Relaxed structures from a DFT study of S on Si's site at the single Shockley stacking fault (4,2) on (0001) in SiC (P63mc)

They can include metastable forms and reference structures, such as a clean host or a free molecule. Learned potentials proposed many of the starting structures, and made any amorphous part.

A guest at one site (C144SSi143), relaxed in r2SCAN:
288
Lattice="9.2357 -5.3322 0 0 10.6644 0 -1.5393 -0.8887 30.214" pbc="T T T"
Si 4.618 -2.666 0.003
Si 7.696 -2.666 0.003
Si 0 0 0.003
Si 3.078 0 0.003
Si 6.157 0 0.003
Si 1.539 2.666 0.003
Si 4.618 2.666 0.003
Si 7.696 2.666 0.003
Si 0 5.332 0.003
Si 3.078 5.332 0.003
Si 6.157 5.332 0.003
Si 1.539 7.998 0.003
C 4.618 -2.666 1.897
C 7.696 -2.666 1.897
C 0 0 1.897
C 3.078 0 1.897
C 6.157 0 1.897
C 1.539 2.666 1.897
C 4.618 2.666 1.897
C 7.696 2.666 1.897
C 0 5.332 1.897
C 3.078 5.332 1.897
C 6.157 5.332 1.897
C 1.539 7.998 1.897
Si 6.157 -3.555 2.519
Si 1.539 -0.889 2.519
Si 4.618 -0.889 2.519
Si 7.696 -0.889 2.519
Si 0 1.777 2.519
Si 3.079 1.777 2.519
Si 6.157 1.777 2.519
Si 1.539 4.443 2.519
Si 4.618 4.443 2.519
Si 7.696 4.443 2.519
Si 0 7.109 2.519
Si 3.079 7.109 2.519
C 6.157 -3.555 4.407
C 1.539 -0.889 4.407
C 4.618 -0.889 4.407
C 7.696 -0.889 4.407
C 0 1.777 4.407
C 3.079 1.777 4.407
C 6.157 1.777 4.407
C 1.539 4.443 4.407
C 4.618 4.443 4.407
C 7.696 4.443 4.407
C 0 7.109 4.407
C 3.078 7.109 4.407
Si 7.696 -4.444 5.031
Si 3.079 -1.778 5.031
Si 6.157 -1.777 5.031
Si 1.539 0.889 5.031
Si 4.618 0.888 5.031
Si 7.696 0.888 5.031
Si 0 3.555 5.031
Si 3.079 3.555 5.031
Si 6.157 3.554 5.031
Si 1.54 6.22 5.031
Si 4.617 6.221 5.031
Si 0 8.887 5.031
C 7.696 -4.443 6.919
C 3.08 -1.778 6.919
C 6.157 -1.777 6.919
C 1.54 0.889 6.919
C 4.619 0.888 6.919
C 7.696 0.888 6.919
C 0 3.556 6.919
C 3.079 3.555 6.919
C 6.156 3.554 6.919
C 1.54 6.22 6.919
C 4.617 6.22 6.919
C 0 8.886 6.919
Si 4.62 -2.667 7.548
Si 7.696 -2.664 7.547
Si 0 0 7.547
Si 3.08 -0.001 7.547
Si 1.54 2.668 7.547
Si 4.616 2.665 7.548
Si 7.695 2.665 7.547
Si 0 5.334 7.548
Si 6.155 5.331 7.547
Si 1.541 7.997 7.547
Si 6.157 0 7.551
Si 3.079 5.332 7.551
C 4.622 -2.668 9.441
C 7.696 -2.663 9.44
C 0 0 9.441
C 3.082 -0.002 9.44
C 6.157 0 9.447
C 1.539 2.67 9.44
C 4.614 2.664 9.441
C 7.693 2.664 9.44
C 0 5.336 9.441
C 3.079 5.332 9.447
C 6.154 5.33 9.44
C 1.542 7.996 9.44
Si 7.691 -4.441 10.055
Si 3.084 -1.781 10.059
Si 6.157 -1.778 10.07
Si 1.545 0.892 10.055
Si 4.618 0.888 10.07
Si 7.696 0.889 10.07
Si 0 3.561 10.059
Si 3.078 3.555 10.07
Si 6.152 3.552 10.059
Si 1.539 6.221 10.07
Si 4.618 6.221 10.07
Si 0 8.88 10.055
C 7.685 -4.437 11.94
C 3.084 -1.781 11.944
C 1.551 0.895 11.94
C 0 3.561 11.944
C 6.152 3.552 11.944
C 0 8.873 11.94
C 6.155 -1.776 11.962
C 4.62 0.89 11.962
C 7.696 0.886 11.962
C 3.08 3.556 11.962
C 1.539 6.219 11.962
C 4.616 6.222 11.962
Si 1.536 -0.887 12.534
Si 0 1.774 12.534
Si 7.699 4.445 12.534
Si 6.153 -3.553 12.584
Si 4.614 -0.887 12.585
Si 7.697 -0.893 12.585
Si 3.082 1.78 12.584
Si 6.16 1.78 12.585
Si 1.539 4.439 12.585
Si 4.621 4.445 12.585
Si 0 7.105 12.584
Si 3.075 7.112 12.585
C 1.559 -0.9 14.435
C 0 1.8 14.435
C 7.677 4.432 14.435
C 6.158 -3.555 14.482
C 4.604 -0.887 14.478
C 7.701 -0.902 14.478
C 3.078 1.777 14.482
C 6.166 1.788 14.478
C 1.534 4.43 14.478
C 4.632 4.445 14.478
C 0 7.11 14.482
C 3.07 7.12 14.478
S 0 0 14.561
Si 4.611 -2.663 15.119
Si 7.678 -2.669 15.141
Si 3.085 0.017 15.141
Si 6.157 0 15.113
Si 1.558 2.663 15.141
Si 4.624 2.67 15.119
Si 7.708 2.652 15.141
Si 0 5.325 15.119
Si 3.079 5.332 15.113
Si 6.15 5.35 15.141
Si 1.527 7.984 15.141
C 4.616 -2.665 17.001
C 7.696 -2.672 17.009
C 3.073 0.003 17.009
C 6.157 0 16.998
C 1.539 2.66 17.009
C 4.62 2.667 17.001
C 7.701 2.669 17.009
C 0 5.33 17.001
C 3.078 5.332 16.998
C 6.162 5.335 17.009
C 1.534 8.001 17.009
C 0 0 17.123
Si 7.728 -4.462 17.647
Si 3.074 -1.775 17.639
Si 6.157 -1.78 17.639
Si 1.507 0.87 17.647
Si 4.615 0.889 17.639
Si 7.698 0.89 17.639
Si 0 3.549 17.639
Si 3.078 3.552 17.639
Si 6.162 3.557 17.639
Si 1.537 6.222 17.639
Si 4.62 6.222 17.639
Si 0 8.924 17.647
C 7.681 -4.435 19.549
C 3.076 -1.776 19.53
C 6.154 -1.775 19.529
C 1.554 0.897 19.549
C 4.621 0.89 19.529
C 7.696 0.885 19.529
C 0 3.552 19.53
C 3.081 3.557 19.529
C 6.16 3.556 19.53
C 1.54 6.217 19.529
C 4.614 6.222 19.529
C 0 8.87 19.549
Si 0 0 20.141
Si 4.615 -2.665 20.154
Si 7.692 -2.668 20.16
Si 3.079 0.005 20.16
Si 6.157 0 20.155
Si 1.543 2.664 20.16
Si 4.62 2.668 20.154
Si 7.7 2.663 20.16
Si 0 5.329 20.154
Si 3.078 5.332 20.155
Si 6.156 5.337 20.16
Si 1.535 7.996 20.16
C 4.618 -2.667 22.041
C 7.696 -2.663 22.046
C 0 0 22.04
C 3.082 -0.002 22.046
C 6.157 0 22.042
C 1.539 2.67 22.046
C 4.617 2.666 22.041
C 7.693 2.664 22.046
C 0 5.333 22.041
C 3.078 5.332 22.042
C 6.154 5.33 22.046
C 1.542 7.996 22.046
Si 6.158 -3.555 22.672
Si 1.538 -0.888 22.671
Si 4.618 -0.89 22.674
Si 7.697 -0.888 22.674
Si 0 1.776 22.671
Si 3.078 1.777 22.672
Si 6.156 1.777 22.674
Si 1.539 4.445 22.674
Si 4.617 4.443 22.674
Si 7.697 4.444 22.671
Si 0 7.11 22.672
Si 3.08 7.109 22.674
C 6.157 -3.555 24.566
C 1.539 -0.889 24.565
C 4.619 -0.89 24.567
C 7.696 -0.887 24.567
C 0 1.777 24.565
C 3.078 1.777 24.566
C 6.156 1.777 24.567
C 1.539 4.445 24.567
C 4.617 4.443 24.567
C 7.696 4.443 24.565
C 0 7.11 24.566
C 3.08 7.109 24.567
Si 4.618 -2.667 25.189
Si 7.697 -2.666 25.188
Si 0 0 25.188
Si 3.078 -0.001 25.188
Si 6.157 0 25.189
Si 1.539 2.666 25.188
Si 4.617 2.666 25.189
Si 7.696 2.666 25.188
Si 0 5.333 25.189
Si 3.078 5.332 25.189
Si 6.157 5.332 25.188
Si 1.54 7.998 25.188
C 4.618 -2.666 27.077
C 7.696 -2.666 27.076
C 0 0 27.076
C 3.079 0 27.076
C 6.157 0 27.077
C 1.539 2.666 27.076
C 4.618 2.666 27.077
C 7.696 2.666 27.076
C 0 5.332 27.077
C 3.078 5.332 27.077
C 6.157 5.332 27.076
C 1.539 7.998 27.076
Si 7.696 -4.444 27.7
Si 3.078 -1.778 27.7
Si 6.157 -1.778 27.701
Si 1.539 0.889 27.7
Si 4.618 0.888 27.701
Si 7.696 0.889 27.701
Si 0 3.555 27.7
Si 3.078 3.555 27.701
Si 6.157 3.555 27.7
Si 1.539 6.221 27.701
Si 4.618 6.221 27.701
Si 0 8.887 27.7
C 7.696 -4.444 29.588
C 3.078 -1.778 29.588
C 6.157 -1.778 29.589
C 1.539 0.889 29.588
C 4.618 0.889 29.589
C 7.696 0.889 29.589
C 0 3.555 29.588
C 3.078 3.555 29.589
C 6.157 3.555 29.588
C 1.539 6.221 29.589
C 4.618 6.221 29.589
C 0 8.887 29.588

A guest at one site (C144SSi143), relaxed in r2SCAN:
288
Lattice="9.2357 -5.3322 0 0 10.6644 0 -1.5393 -0.8887 30.214" pbc="T T T"
Si 7.693 -2.668 0
Si 3.075 -0.002 0
Si 6.154 -0.002 0
Si 9.232 -0.002 0
Si 1.536 2.664 0
Si 4.615 2.664 0
Si 7.693 2.664 0
Si 3.075 5.33 0
Si 6.154 5.33 0
Si 9.232 5.33 0
Si 1.536 7.996 0
Si 4.615 7.996 0
C 4.612 -2.67 1.893
C 7.69 -2.67 1.893
C -0.006 -0.004 1.893
C 3.073 -0.004 1.893
C 6.151 -0.004 1.893
C 1.533 2.663 1.893
C 4.612 2.662 1.893
C 7.69 2.662 1.893
C -0.006 5.329 1.893
C 3.072 5.329 1.893
C 6.151 5.329 1.893
C 1.533 7.995 1.893
Si 6.151 -3.559 2.519
Si 1.533 -0.893 2.519
Si 4.611 -0.893 2.518
Si 7.69 -0.893 2.519
Si -0.006 1.774 2.519
Si 3.072 1.774 2.518
Si 6.151 1.773 2.519
Si 1.533 4.44 2.519
Si 4.611 4.44 2.519
Si 7.69 4.44 2.519
Si -0.006 7.106 2.519
Si 3.072 7.106 2.519
C 6.148 -3.56 4.406
C 1.53 -0.894 4.406
C 4.609 -0.895 4.406
C 7.687 -0.894 4.407
C -0.009 1.772 4.406
C 3.07 1.772 4.406
C 6.148 1.772 4.406
C 1.53 4.438 4.406
C 4.609 4.438 4.406
C 7.687 4.438 4.406
C -0.009 7.104 4.406
C 3.069 7.104 4.407
Si 7.687 -4.449 5.034
Si 3.069 -1.783 5.034
Si 6.147 -1.784 5.035
Si 1.53 0.883 5.033
Si 4.608 0.882 5.033
Si 7.687 0.883 5.034
Si -0.01 3.549 5.034
Si 3.068 3.55 5.033
Si 6.148 3.549 5.033
Si 1.529 6.215 5.035
Si 4.608 6.216 5.034
Si -0.009 8.881 5.034
C 7.684 -4.451 6.921
C 3.066 -1.785 6.922
C 6.145 -1.785 6.923
C 1.527 0.882 6.921
C 4.606 0.88 6.92
C 7.685 0.881 6.921
C -0.012 3.547 6.922
C 3.065 3.548 6.92
C 6.145 3.547 6.92
C 1.527 6.214 6.923
C 4.606 6.215 6.921
C -0.012 8.88 6.921
Si 4.604 2.658 7.55
Si 4.605 -2.673 7.555
Si 7.684 -2.674 7.555
Si -0.013 -0.008 7.553
Si 3.066 -0.008 7.553
Si 6.145 -0.007 7.554
Si 1.527 2.659 7.553
Si 7.684 2.658 7.553
Si -0.012 5.324 7.555
Si 3.066 5.325 7.553
Si 6.144 5.325 7.553
Si 1.527 7.991 7.555
C 7.682 -2.676 9.449
C -0.015 -0.009 9.446
C 3.063 -0.009 9.447
C 6.143 -0.009 9.446
C 1.524 2.657 9.447
C 4.599 2.655 9.438
C 7.68 2.656 9.444
C 3.064 5.324 9.446
C 6.14 5.323 9.444
C 1.523 7.991 9.449
C 4.602 -2.673 9.451
C -0.014 5.321 9.451
Si 7.679 -4.457 10.073
Si 3.061 -1.784 10.075
Si 6.143 -1.785 10.074
Si 1.524 0.88 10.068
Si 4.604 0.881 10.07
Si 7.682 0.88 10.074
Si -0.014 3.543 10.075
Si 3.065 3.546 10.07
Si 6.137 3.543 10.068
Si 1.526 6.212 10.074
Si 4.604 6.212 10.074
Si -0.021 8.878 10.073
C 6.133 3.54 11.939
C 7.678 -4.46 11.96
C 3.059 -1.779 11.974
C 6.143 -1.786 11.961
C 1.525 0.88 11.964
C 4.604 0.878 11.957
C 7.684 0.878 11.962
C -0.011 3.539 11.974
C 3.063 3.547 11.957
C 1.525 6.213 11.961
C 4.603 6.215 11.962
C -0.024 8.879 11.96
Si 6.145 -3.565 12.589
Si 1.504 -0.897 12.564
Si 4.608 -0.893 12.592
Si 7.683 -0.899 12.588
Si -0.025 1.75 12.564
Si 3.075 1.775 12.585
Si 6.142 1.772 12.588
Si 1.531 4.437 12.592
Si 4.606 4.433 12.588
Si 7.666 4.426 12.619
Si -0.015 7.104 12.589
Si 3.063 7.103 12.588
C 7.601 4.388 14.438
C 6.144 -3.567 14.476
C 1.581 -0.886 14.48
C 4.626 -0.897 14.48
C 7.702 -0.908 14.477
C 6.149 1.75 14.476
C 0.023 1.812 14.48
C 3.091 1.785 14.469
C 4.59 4.45 14.476
C 1.537 4.454 14.48
C -0.017 7.104 14.476
C 3.065 7.124 14.477
Si 4.613 -2.669 15.103
Si 7.661 -2.679 15.107
Si 3.117 0.025 15.12
Si 6.16 -0.01 15.101
Si 1.581 2.686 15.12
Si 4.628 2.672 15.094
Si 7.677 2.691 15.08
Si -0.005 5.329 15.103
Si 3.072 5.34 15.101
Si 6.169 5.302 15.08
Si 1.511 7.974 15.107
S 0.445 0.257 15.284
C 4.62 -2.666 16.991
C 7.701 -2.669 16.988
C 0.031 0.018 17.022
C 3.102 0.001 17.003
C 6.166 -0.003 16.991
C 1.552 2.686 17.003
C 4.623 2.669 16.989
C 7.694 2.664 16.982
C 0.002 5.334 16.991
C 3.08 5.341 16.991
C 6.154 5.331 16.982
C 1.539 8.004 16.988
Si 7.67 -4.44 17.608
Si 3.088 -1.774 17.625
Si 6.157 -1.776 17.622
Si 1.588 0.917 17.635
Si 4.636 0.893 17.628
Si 7.7 0.891 17.617
Si 0.008 3.561 17.625
Si 3.092 3.568 17.628
Si 6.163 3.558 17.616
Si 1.541 6.22 17.622
Si 4.622 6.223 17.617
Si -0.01 8.862 17.608
C 7.711 -4.444 19.501
C 3.085 -1.773 19.517
C 6.165 -1.775 19.515
C 1.558 0.9 19.525
C 4.629 0.894 19.52
C 7.704 0.894 19.514
C 0.007 3.558 19.517
C 3.089 3.562 19.52
C 6.163 3.558 19.513
C 1.545 6.226 19.515
C 4.626 6.225 19.514
C 0.007 8.9 19.501
Si 4.625 -2.664 20.14
Si 7.705 -2.663 20.137
Si 0.015 0.008 20.137
Si 3.091 0.005 20.146
Si 6.167 0.004 20.141
Si 1.55 2.675 20.146
Si 4.627 2.671 20.143
Si 7.701 2.672 20.135
Si 0.006 5.337 20.14
Si 3.087 5.339 20.141
Si 6.165 5.333 20.135
Si 1.546 8.004 20.137
C 4.623 -2.663 22.028
C 7.702 -2.665 22.025
C 0.007 0.004 22.024
C 3.087 0.003 22.032
C 6.164 0.002 22.028
C 1.546 2.671 22.032
C 4.624 2.67 22.029
C 7.704 2.67 22.024
C 0.006 5.335 22.028
C 3.084 5.337 22.028
C 6.165 5.336 22.024
C 1.543 8.003 22.025
Si 6.162 -3.552 22.659
Si 1.545 -0.885 22.66
Si 4.625 -0.886 22.662
Si 7.702 -0.887 22.659
Si 0.006 1.781 22.66
Si 3.085 1.781 22.662
Si 6.164 1.78 22.659
Si 1.545 4.448 22.662
Si 4.624 4.447 22.659
Si 7.703 4.447 22.658
Si 0.005 7.113 22.659
Si 3.083 7.114 22.659
C 6.16 -3.554 24.552
C 1.542 -0.887 24.553
C 4.621 -0.887 24.554
C 7.7 -0.888 24.553
C 0.003 1.779 24.553
C 3.082 1.779 24.554
C 6.161 1.779 24.553
C 1.542 4.446 24.554
C 4.621 4.446 24.553
C 7.7 4.445 24.552
C 0.003 7.111 24.552
C 3.081 7.112 24.553
Si 4.62 -2.665 25.179
Si 7.699 -2.665 25.179
Si 0.002 0.001 25.179
Si 3.081 0.001 25.179
Si 6.16 0.001 25.179
Si 1.542 2.668 25.179
Si 4.621 2.668 25.179
Si 7.699 2.668 25.178
Si 0.003 5.334 25.179
Si 3.081 5.334 25.179
Si 6.16 5.334 25.178
Si 1.541 8 25.179
C 4.618 -2.666 27.067
C 7.696 -2.666 27.066
C 0 0 27.066
C 3.079 0 27.067
C 6.157 0 27.066
C 1.539 2.666 27.067
C 4.618 2.666 27.066
C 7.697 2.666 27.066
C 0 5.332 27.067
C 3.079 5.332 27.066
C 6.157 5.332 27.066
C 1.539 7.998 27.066
Si 7.696 -4.444 27.694
Si 3.078 -1.778 27.694
Si 6.157 -1.778 27.694
Si 1.539 0.888 27.694
Si 4.618 0.888 27.694
Si 7.696 0.889 27.694
Si 0 3.554 27.694
Si 3.078 3.554 27.694
Si 6.157 3.555 27.694
Si 1.539 6.221 27.694
Si 4.618 6.22 27.694
Si 0 8.887 27.694
C 7.694 -4.445 29.581
C 3.076 -1.779 29.581
C 6.154 -1.779 29.581
C 1.536 0.887 29.581
C 4.615 0.887 29.581
C 7.694 0.887 29.581
C -0.003 3.553 29.581
C 3.076 3.553 29.581
C 6.154 3.553 29.581
C 1.536 6.219 29.581
C 4.615 6.219 29.581
C -0.003 8.885 29.581

A guest at one site (C144SSi143), relaxed in r2SCAN:
288
Lattice="9.2357 -5.3322 0 0 10.6644 0 -1.5393 -0.8887 30.214" pbc="T T T"
Si 4.618 -2.666 -0.001
Si 7.696 -2.666 0
Si 0 0 0
Si 3.078 0 0
Si 6.157 0 0
Si 1.539 2.666 0
Si 4.618 2.666 0
Si 7.696 2.666 -0.001
Si 0 5.332 0
Si 3.078 5.332 0
Si 6.157 5.332 0
Si 1.539 7.998 -0.001
C 4.618 -2.663 1.893
C 7.696 -2.663 1.893
C 0 0.003 1.893
C 3.078 0.003 1.893
C 6.157 0.003 1.893
C 1.539 2.669 1.893
C 4.618 2.669 1.893
C 7.696 2.669 1.893
C 0 5.335 1.893
C 3.079 5.335 1.893
C 6.157 5.335 1.893
C 1.539 8.001 1.893
Si 6.157 -3.551 2.519
Si 1.539 -0.885 2.518
Si 4.618 -0.885 2.519
Si 7.696 -0.885 2.518
Si 0 1.781 2.518
Si 3.078 1.781 2.519
Si 6.157 1.781 2.518
Si 1.539 4.447 2.518
Si 4.618 4.447 2.519
Si 7.696 4.447 2.518
Si 0 7.113 2.518
Si 3.079 7.113 2.518
C 6.157 -3.548 4.406
C 1.539 -0.882 4.406
C 4.618 -0.882 4.407
C 7.696 -0.882 4.406
C 0 1.784 4.406
C 3.078 1.784 4.406
C 6.157 1.784 4.406
C 1.54 4.45 4.406
C 4.618 4.451 4.407
C 7.696 4.45 4.406
C 0 7.116 4.406
C 3.079 7.117 4.406
Si 7.696 -4.436 5.034
Si 3.079 -1.77 5.034
Si 6.157 -1.77 5.034
Si 1.539 0.896 5.034
Si 4.618 0.896 5.034
Si 7.696 0.896 5.033
Si 0 3.562 5.033
Si 3.079 3.562 5.034
Si 6.157 3.562 5.034
Si 1.54 6.228 5.033
Si 4.618 6.228 5.034
Si 0 8.894 5.033
C 7.696 -4.433 6.921
C 3.078 -1.767 6.922
C 6.156 -1.767 6.921
C 1.539 0.899 6.921
C 4.617 0.899 6.923
C 7.695 0.9 6.92
C 0 3.566 6.92
C 3.08 3.565 6.921
C 6.157 3.565 6.922
C 1.54 6.232 6.92
C 4.618 6.231 6.923
C 0 8.897 6.921
Si 0 5.345 7.55
Si 4.617 -2.655 7.555
Si 7.696 -2.655 7.553
Si 0 0.011 7.553
Si 3.078 0.011 7.555
Si 6.157 0.01 7.553
Si 1.54 2.677 7.553
Si 4.619 2.677 7.555
Si 7.696 2.677 7.553
Si 3.079 5.342 7.553
Si 6.158 5.343 7.555
Si 1.539 8.009 7.553
C 7.696 -2.651 9.444
C 0 0.014 9.446
C 3.077 0.014 9.449
C 6.157 0.013 9.446
C 1.54 2.682 9.444
C 7.697 2.68 9.447
C 3.079 5.345 9.446
C 6.159 5.346 9.449
C 0 5.351 9.438
C 1.539 8.012 9.447
C 4.615 -2.652 9.451
C 4.62 2.68 9.451
Si 7.699 -4.425 10.073
Si 3.075 -1.763 10.075
Si 6.157 -1.764 10.074
Si 1.536 0.907 10.073
Si 4.618 0.901 10.074
Si 7.696 0.901 10.07
Si 0 3.575 10.068
Si 3.078 3.568 10.074
Si 6.16 3.569 10.075
Si 1.539 6.233 10.07
Si 4.617 6.233 10.074
Si 0 8.901 10.068
C 0 3.58 11.939
C 7.701 -4.422 11.96
C 3.07 -1.763 11.974
C 6.155 -1.765 11.962
C 1.534 0.91 11.96
C 4.618 0.902 11.961
C 7.695 0.903 11.956
C 3.081 3.567 11.962
C 6.165 3.569 11.974
C 1.541 6.235 11.956
C 4.618 6.234 11.961
C 0 8.9 11.964
Si 6.16 -3.543 12.589
Si 1.528 -0.857 12.564
Si 4.615 -0.876 12.588
Si 7.699 -0.877 12.588
Si 0 1.81 12.619
Si 3.075 1.789 12.589
Si 6.159 1.784 12.592
Si 1.536 4.455 12.588
Si 4.62 4.456 12.588
Si 7.707 4.475 12.564
Si 0 7.111 12.585
Si 3.077 7.117 12.592
C 0 1.884 14.438
C 6.161 -3.541 14.476
C 1.558 -0.93 14.48
C 4.598 -0.887 14.477
C 7.677 -0.871 14.476
C 3.074 1.791 14.476
C 6.146 1.771 14.48
C 4.638 4.445 14.477
C 7.678 4.403 14.48
C 1.559 4.461 14.476
C 0 7.091 14.469
C 3.089 7.103 14.48
Si 4.618 -2.664 15.103
Si 7.728 -2.665 15.08
Si 3.085 0.033 15.107
Si 6.147 -0.001 15.101
Si 7.699 2.616 15.12
Si 1.508 2.667 15.08
Si 4.618 2.668 15.103
Si 0 5.317 15.094
Si 3.088 5.331 15.101
Si 6.151 5.366 15.107
Si 1.536 7.949 15.12
S 0 -0.516 15.283
C 4.618 -2.672 16.991
C 7.696 -2.666 16.982
C 0 -0.04 17.022
C 3.073 -0.006 16.988
C 6.15 -0.009 16.991
C 7.685 2.642 17.003
C 1.54 2.666 16.982
C 4.617 2.661 16.991
C 0 5.323 16.989
C 3.085 5.323 16.991
C 6.162 5.326 16.988
C 1.55 7.974 17.003
Si 7.68 -4.426 17.608
Si 3.08 -1.791 17.625
Si 6.157 -1.785 17.616
Si 1.555 0.906 17.608
Si 4.619 0.884 17.622
Si 7.691 0.867 17.627
Si 0 3.544 17.615
Si 3.078 3.547 17.616
Si 6.155 3.541 17.625
Si 1.545 6.199 17.627
Si 4.616 6.216 17.622
Si 0 8.827 17.635
C 7.704 -4.46 19.501
C 3.078 -1.789 19.517
C 6.157 -1.79 19.513
C 1.532 0.872 19.501
C 4.616 0.877 19.515
C 7.695 0.873 19.52
C 0 3.544 19.513
C 3.078 3.542 19.513
C 6.157 3.543 19.517
C 1.541 6.205 19.52
C 4.619 6.21 19.515
C 0 8.861 19.525
Si 4.619 -2.677 20.14
Si 7.699 -2.677 20.135
Si 0 -0.021 20.137
Si 3.077 -0.013 20.137
Si 6.155 -0.014 20.141
Si 7.694 2.649 20.146
Si 1.536 2.655 20.135
Si 4.616 2.655 20.14
Si 0 5.318 20.143
Si 3.08 5.318 20.141
Si 6.158 5.32 20.137
Si 1.541 7.981 20.146
C 4.618 -2.676 22.028
C 7.696 -2.678 22.024
C 0 -0.011 22.024
C 3.076 -0.009 22.025
C 6.156 -0.011 22.028
C 1.539 2.654 22.024
C 4.618 2.656 22.028
C 7.695 2.654 22.031
C 0 5.321 22.029
C 3.08 5.321 22.028
C 6.159 5.323 22.025
C 1.541 7.986 22.031
Si 6.157 -3.564 22.659
Si 1.539 -0.899 22.659
Si 4.616 -0.898 22.659
Si 7.696 -0.9 22.659
Si 0 1.767 22.657
Si 3.078 1.768 22.659
Si 6.156 1.767 22.662
Si 1.54 4.433 22.659
Si 4.619 4.434 22.659
Si 7.696 4.433 22.659
Si 0 7.099 22.662
Si 3.08 7.099 22.662
C 6.157 -3.562 24.552
C 1.539 -0.896 24.553
C 4.617 -0.896 24.553
C 7.696 -0.897 24.552
C 0 1.77 24.551
C 3.078 1.77 24.552
C 6.156 1.77 24.554
C 1.54 4.435 24.552
C 4.619 4.436 24.553
C 7.696 4.436 24.553
C 0 7.102 24.554
C 3.079 7.102 24.554
Si 4.618 -2.673 25.179
Si 7.696 -2.673 25.178
Si 0 -0.007 25.178
Si 3.078 -0.007 25.179
Si 6.156 -0.007 25.179
Si 1.539 2.659 25.178
Si 4.618 2.659 25.179
Si 7.696 2.659 25.179
Si 0 5.325 25.178
Si 3.079 5.325 25.179
Si 6.157 5.326 25.179
Si 1.539 7.991 25.179
C 4.618 -2.67 27.066
C 7.696 -2.67 27.066
C 0 -0.004 27.066
C 3.078 -0.004 27.066
C 6.157 -0.004 27.066
C 1.539 2.662 27.066
C 4.618 2.662 27.066
C 7.696 2.662 27.067
C 0 5.328 27.066
C 3.078 5.328 27.066
C 6.157 5.328 27.066
C 1.539 7.994 27.067
Si 7.696 -4.447 27.694
Si 3.079 -1.781 27.694
Si 6.157 -1.781 27.694
Si 1.539 0.885 27.694
Si 4.618 0.885 27.694
Si 7.696 0.885 27.694
Si 0 3.551 27.694
Si 3.078 3.551 27.694
Si 6.157 3.551 27.694
Si 1.539 6.217 27.694
Si 4.618 6.217 27.694
Si 0 8.884 27.694
C 7.696 -4.444 29.581
C 3.079 -1.778 29.581
C 6.157 -1.778 29.581
C 1.539 0.888 29.581
C 4.618 0.888 29.581
C 7.696 0.888 29.581
C 0 3.554 29.581
C 3.078 3.554 29.581
C 6.157 3.554 29.581
C 1.539 6.22 29.581
C 4.618 6.22 29.581
C 0 8.886 29.581
